Relaxed structures from a DFT study of these cases:
- the reaction H2 → H* + H* on bare Cu(111)
- H2 adsorbed on bare Cu(111)

They can include metastable forms and reference structures, such as a clean host or a free molecule. Learned potentials proposed many of the starting structures, and made any amorphous part.

A slab (Cu64H2), relaxed in r2SCAN+rVV10 with the first 32 atoms held:
66
Lattice="10.07 0 0 -5.035 8.7209 0 0 0 22.5" pbc="T T F"
Cu 0 1.454 6
Cu 2.518 1.454 6
Cu 5.035 1.454 6
Cu 7.552 1.454 6
Cu -1.259 3.634 6
Cu 1.259 3.634 6
Cu 3.776 3.634 6
Cu 6.294 3.634 6
Cu -2.518 5.814 6
Cu 0 5.814 6
Cu 2.518 5.814 6
Cu 5.035 5.814 6
Cu -3.776 7.994 6
Cu -1.259 7.994 6
Cu 1.259 7.994 6
Cu 3.776 7.994 6
Cu 1.259 0.727 8.056
Cu 3.776 0.727 8.056
Cu 6.294 0.727 8.056
Cu 8.811 0.727 8.056
Cu 0 2.907 8.056
Cu 2.518 2.907 8.056
Cu 5.035 2.907 8.056
Cu 7.552 2.907 8.056
Cu -1.259 5.087 8.056
Cu 1.259 5.087 8.056
Cu 3.776 5.087 8.056
Cu 6.294 5.087 8.056
Cu -2.518 7.267 8.056
Cu 0 7.267 8.056
Cu 2.518 7.267 8.056
Cu 5.035 7.267 8.056
Cu 2.509 0.005 10.101
Cu 5.027 0.005 10.101
Cu 7.545 0.005 10.101
Cu 10.062 0.004 10.101
Cu 1.251 2.184 10.101
Cu 3.768 2.185 10.102
Cu 6.286 2.185 10.101
Cu 8.803 2.185 10.101
Cu -0.008 4.365 10.101
Cu 2.509 4.365 10.102
Cu 5.027 4.365 10.101
Cu 7.544 4.365 10.101
Cu -1.267 6.545 10.101
Cu 1.25 6.545 10.102
Cu 3.768 6.545 10.101
Cu 6.285 6.545 10.101
Cu -0.01 1.458 12.138
Cu 2.507 1.459 12.138
Cu 5.025 1.459 12.139
Cu 7.542 1.459 12.138
Cu -1.269 3.639 12.137
Cu 1.248 3.639 12.137
Cu 3.765 3.64 12.14
Cu 6.283 3.639 12.138
Cu -2.528 5.819 12.138
Cu -0.011 5.819 12.137
Cu 2.507 5.819 12.138
Cu 5.024 5.82 12.139
Cu -3.786 7.999 12.139
Cu -1.269 8 12.138
Cu 1.249 8 12.138
Cu 3.766 8 12.138
H 0.289 6.34 15.062
H 0.255 6.157 15.783

A slab (Cu64H2), relaxed in r2SCAN+rVV10 with the first 32 atoms held:
66
Lattice="10.07 0 0 -5.035 8.7209 0 0 0 22.5" pbc="T T F"
Cu 0 1.454 6
Cu 2.518 1.454 6
Cu 5.035 1.454 6
Cu 7.552 1.454 6
Cu -1.259 3.634 6
Cu 1.259 3.634 6
Cu 3.776 3.634 6
Cu 6.294 3.634 6
Cu -2.518 5.814 6
Cu 0 5.814 6
Cu 2.518 5.814 6
Cu 5.035 5.814 6
Cu -3.776 7.994 6
Cu -1.259 7.994 6
Cu 1.259 7.994 6
Cu 3.776 7.994 6
Cu 1.259 0.727 8.056
Cu 3.776 0.727 8.056
Cu 6.294 0.727 8.056
Cu 8.811 0.727 8.056
Cu 0 2.907 8.056
Cu 2.518 2.907 8.056
Cu 5.035 2.907 8.056
Cu 7.552 2.907 8.056
Cu -1.259 5.087 8.056
Cu 1.259 5.087 8.056
Cu 3.776 5.087 8.056
Cu 6.294 5.087 8.056
Cu -2.518 7.267 8.056
Cu 0 7.267 8.056
Cu 2.518 7.267 8.056
Cu 5.035 7.267 8.056
Cu 2.509 0.005 10.1
Cu 5.027 0.005 10.1
Cu 7.545 0.005 10.1
Cu 10.062 0.005 10.101
Cu 1.251 2.185 10.1
Cu 3.768 2.185 10.1
Cu 6.286 2.185 10.101
Cu 8.803 2.185 10.1
Cu -0.008 4.366 10.102
Cu 2.51 4.365 10.101
Cu 5.027 4.365 10.101
Cu 7.544 4.365 10.101
Cu -1.266 6.545 10.102
Cu 1.25 6.545 10.102
Cu 3.768 6.546 10.101
Cu 6.285 6.546 10.101
Cu -0.01 1.459 12.137
Cu 2.507 1.46 12.137
Cu 5.025 1.461 12.136
Cu 7.542 1.46 12.137
Cu -1.269 3.639 12.136
Cu 1.249 3.639 12.135
Cu 3.766 3.64 12.137
Cu 6.284 3.64 12.138
Cu -2.528 5.82 12.136
Cu -0.01 5.82 12.142
Cu 2.508 5.82 12.136
Cu 5.025 5.82 12.138
Cu -3.786 8 12.138
Cu -1.269 8.002 12.136
Cu 1.248 8.002 12.136
Cu 3.765 8 12.139
H 0.098 5.236 15.355
H -0.006 5.972 15.387

A slab (Cu64H2), relaxed in r2SCAN+rVV10 with the first 32 atoms held:
66
Lattice="10.07 0 0 -5.035 8.7209 0 0 0 22.5" pbc="T T F"
Cu 0 1.454 6
Cu 2.518 1.454 6
Cu 5.035 1.454 6
Cu 7.552 1.454 6
Cu -1.259 3.634 6
Cu 1.259 3.634 6
Cu 3.776 3.634 6
Cu 6.294 3.634 6
Cu -2.518 5.814 6
Cu 0 5.814 6
Cu 2.518 5.814 6
Cu 5.035 5.814 6
Cu -3.776 7.994 6
Cu -1.259 7.994 6
Cu 1.259 7.994 6
Cu 3.776 7.994 6
Cu 1.259 0.727 8.056
Cu 3.776 0.727 8.056
Cu 6.294 0.727 8.056
Cu 8.811 0.727 8.056
Cu 0 2.907 8.056
Cu 2.518 2.907 8.056
Cu 5.035 2.907 8.056
Cu 7.552 2.907 8.056
Cu -1.259 5.087 8.056
Cu 1.259 5.087 8.056
Cu 3.776 5.087 8.056
Cu 6.294 5.087 8.056
Cu -2.518 7.267 8.056
Cu 0 7.267 8.056
Cu 2.518 7.267 8.056
Cu 5.035 7.267 8.056
Cu 2.509 0.004 10.1
Cu 5.027 0.004 10.101
Cu 7.544 0.004 10.1
Cu 10.062 0.004 10.1
Cu 1.25 2.185 10.101
Cu 3.768 2.185 10.101
Cu 6.285 2.184 10.101
Cu 8.803 2.185 10.101
Cu -0.008 4.365 10.101
Cu 2.509 4.365 10.101
Cu 5.027 4.365 10.101
Cu 7.544 4.365 10.101
Cu -1.267 6.545 10.101
Cu 1.25 6.545 10.101
Cu 3.768 6.545 10.101
Cu 6.285 6.545 10.101
Cu -0.011 1.459 12.137
Cu 2.507 1.459 12.137
Cu 5.025 1.459 12.138
Cu 7.542 1.459 12.137
Cu -1.269 3.639 12.137
Cu 1.248 3.639 12.137
Cu 3.766 3.639 12.137
Cu 6.283 3.639 12.137
Cu -2.528 5.819 12.137
Cu -0.01 5.819 12.138
Cu 2.508 5.819 12.136
Cu 5.024 5.819 12.138
Cu -3.787 8 12.137
Cu -1.27 8 12.137
Cu 1.249 8 12.137
Cu 3.766 8 12.137
H -0.16 5.984 15.466
H 0.574 6.082 15.527

A slab (Cu64H2), relaxed in r2SCAN+rVV10 with the first 32 atoms held:
66
Lattice="10.07 0 0 -5.035 8.7209 0 0 0 22.5" pbc="T T F"
Cu 0 1.454 6
Cu 2.518 1.454 6
Cu 5.035 1.454 6
Cu 7.552 1.454 6
Cu -1.259 3.634 6
Cu 1.259 3.634 6
Cu 3.776 3.634 6
Cu 6.294 3.634 6
Cu -2.518 5.814 6
Cu 0 5.814 6
Cu 2.518 5.814 6
Cu 5.035 5.814 6
Cu -3.776 7.994 6
Cu -1.259 7.994 6
Cu 1.259 7.994 6
Cu 3.776 7.994 6
Cu 1.259 0.727 8.056
Cu 3.776 0.727 8.056
Cu 6.294 0.727 8.056
Cu 8.811 0.727 8.056
Cu 0 2.907 8.056
Cu 2.518 2.907 8.056
Cu 5.035 2.907 8.056
Cu 7.552 2.907 8.056
Cu -1.259 5.087 8.056
Cu 1.259 5.087 8.056
Cu 3.776 5.087 8.056
Cu 6.294 5.087 8.056
Cu -2.518 7.267 8.056
Cu 0 7.267 8.056
Cu 2.518 7.267 8.056
Cu 5.035 7.267 8.056
Cu 2.513 0.003 10.093
Cu 5.033 0.013 10.102
Cu 7.54 0.013 10.101
Cu 10.062 0.003 10.093
Cu 1.252 2.185 10.092
Cu 3.781 2.179 10.106
Cu 6.287 2.202 10.087
Cu 8.793 2.179 10.105
Cu -0.007 4.367 10.09
Cu 2.51 4.367 10.09
Cu 5.036 4.355 10.104
Cu 7.54 4.356 10.103
Cu -1.282 6.535 10.11
Cu 1.252 6.549 10.086
Cu 3.787 6.534 10.11
Cu 6.288 6.547 10.086
Cu -0.01 1.457 12.123
Cu 2.51 1.457 12.125
Cu -1.232 3.64 12.114
Cu 1.251 3.639 12.125
Cu 3.733 3.641 12.114
Cu -0.009 5.821 12.123
Cu 2.509 5.822 12.122
Cu -3.785 8.018 12.117
Cu -1.267 8.002 12.12
Cu 1.25 7.979 12.123
Cu 3.767 8.002 12.117
Cu 5.032 1.462 12.171
Cu 7.539 1.461 12.17
Cu 6.287 3.635 12.245
Cu -2.528 5.819 12.172
Cu 5.029 5.821 12.17
H 6.284 2.158 13.132
H 6.286 5.124 13.119
